Relaxed structures from a DFT study of these cases:
- Sn in place of one Co atom 0.7 Å below the Si-terminated CoSi2(111) surface
- Sn in place of one Co atom 3.8 Å below the Si-terminated CoSi2(111) surface

They can include metastable forms, forms that only their symmetry keeps from distorting, and reference structures, such as a clean host or a free molecule. Many lattices were held, and may come from another functional. Learned potentials proposed many of the starting structures, and made any amorphous part.

A slab (15 Co, 32 Si and 1 Sn atoms), relaxed in rev-vdW-DF2 with the first 12 atoms held:
48
Lattice="7.5604 0 0 -3.7802 6.5475 0 0 0 24.3" pbc="T T F"
Si 0 2.183 5.5
Si 3.78 2.183 5.5
Si -1.89 5.456 5.5
Si 1.89 5.456 5.5
Co 1.89 1.091 6.272
Co 5.67 1.091 6.272
Co 0 4.365 6.272
Co 3.78 4.365 6.272
Si 0 0 7.043
Si 3.78 0 7.043
Si -1.89 3.274 7.043
Si 1.89 3.274 7.043
Si 1.89 1.094 8.558
Si 5.671 1.092 8.559
Si 0.002 4.365 8.558
Si 3.779 4.365 8.558
Co -1.89 3.281 9.365
Co 1.891 3.274 9.392
Co -3.774 6.545 9.365
Co -0.005 6.545 9.365
Si -0.006 2.18 10.136
Si 3.787 2.18 10.135
Si -1.889 5.457 10.146
Si 1.891 5.464 10.136
Si 0.002 0.002 11.662
Si 3.781 0.002 11.662
Si -1.889 3.277 11.663
Si 1.891 3.276 11.7
Co -0.013 2.176 12.456
Co 3.796 2.176 12.455
Co -1.888 5.458 12.486
Co 1.892 5.475 12.454
Si 1.892 1.108 13.18
Si 5.672 1.093 13.233
Si 0.014 4.36 13.18
Si 3.77 4.36 13.179
Si -0.037 2.164 14.754
Si 3.822 2.164 14.753
Si -1.887 5.461 14.8
Si 1.893 5.503 14.752
Co 1.894 1.1 15.483
Co 0.008 4.366 15.483
Co 3.779 4.366 15.482
Si 1.893 3.277 16.089
Si 0.007 0.002 16.181
Si 3.778 0 16.182
Si -1.887 3.287 16.183
Sn 5.673 1.097 17.819

A slab (15 Co, 32 Si and 1 Sn atoms), relaxed in rev-vdW-DF2 with the first 12 atoms held:
48
Lattice="7.5604 0 0 -3.7802 6.5475 0 0 0 24.3" pbc="T T F"
Si 0 2.183 5.5
Si 3.78 2.183 5.5
Si -1.89 5.456 5.5
Si 1.89 5.456 5.5
Co 1.89 1.091 6.272
Co 5.67 1.091 6.272
Co 0 4.365 6.272
Co 3.78 4.365 6.272
Si 0 0 7.043
Si 3.78 0 7.043
Si -1.89 3.274 7.043
Si 1.89 3.274 7.043
Si 1.89 1.091 8.543
Si 5.67 1.107 8.541
Si -0.014 4.357 8.541
Si 3.794 4.357 8.541
Co 0.01 0.006 9.399
Co 3.77 0.006 9.399
Co -1.89 3.274 9.408
Co 1.89 3.262 9.399
Si 1.89 5.456 9.987
Si -0.028 2.199 10.225
Si 3.808 2.199 10.226
Si -1.89 5.424 10.225
Si 0.206 0.119 11.66
Si 3.573 0.119 11.66
Si 1.89 3.036 11.66
Si -1.89 3.274 11.72
Co -0.001 2.183 12.644
Co 3.78 2.183 12.644
Co -1.891 5.456 12.644
Sn 1.89 5.457 12.718
Si 1.89 1.092 13.539
Si 5.67 1.369 13.63
Si -0.241 4.226 13.63
Si 4.02 4.226 13.63
Si 0.03 2.166 15.077
Si 3.75 2.166 15.077
Si -1.891 5.492 15.077
Si 1.889 5.457 15.488
Co 1.89 1.092 15.857
Co 5.67 1.12 15.884
Co -0.026 4.351 15.884
Co 3.804 4.351 15.884
Si 0.035 0.021 16.6
Si 3.744 0.021 16.6
Si 1.89 3.233 16.6
Si -1.891 3.274 16.609

A slab (15 Co, 32 Si and 1 Sn atoms), relaxed in rev-vdW-DF2 with the first 12 atoms held:
48
Lattice="7.5604 0 0 -3.7802 6.5475 0 0 0 24.3" pbc="T T F"
Si 0 2.183 5.5
Si 3.78 2.183 5.5
Si -1.89 5.456 5.5
Si 1.89 5.456 5.5
Co 1.89 1.091 6.272
Co 5.67 1.091 6.272
Co 0 4.365 6.272
Co 3.78 4.365 6.272
Si 0 0 7.043
Si 3.78 0 7.043
Si -1.89 3.274 7.043
Si 1.89 3.274 7.043
Si 5.67 1.084 8.545
Si 0.007 4.369 8.545
Si 3.774 4.369 8.545
Si 1.89 1.091 8.581
Co -1.89 3.274 9.33
Co 1.89 3.301 9.388
Co 0.023 6.534 9.388
Co 3.757 6.534 9.388
Si 0 2.182 10.113
Si 3.78 2.182 10.113
Si -1.89 5.457 10.113
Si 1.89 5.456 10.219
Si -1.89 3.274 11.573
Si 0.013 0.008 11.673
Si 3.767 0.007 11.673
Si 1.891 3.259 11.673
Co 0.008 2.179 12.444
Co 3.773 2.178 12.444
Co -1.89 5.465 12.444
Si 5.671 1.29 13.229
Si -0.172 4.266 13.229
Si 3.952 4.266 13.228
Si 1.891 1.091 13.257
Sn 1.89 5.456 14.225
Si 0.007 2.179 14.798
Si 3.775 2.179 14.797
Si -1.89 5.463 14.798
Co 1.891 1.091 15.595
Co 5.671 1.081 15.582
Co 0.009 4.37 15.582
Co 3.772 4.37 15.582
Si 0.068 0.039 16.235
Si 3.713 0.039 16.235
Si 1.89 3.196 16.235
Si -1.89 3.274 16.217
Si 1.891 5.457 17.331
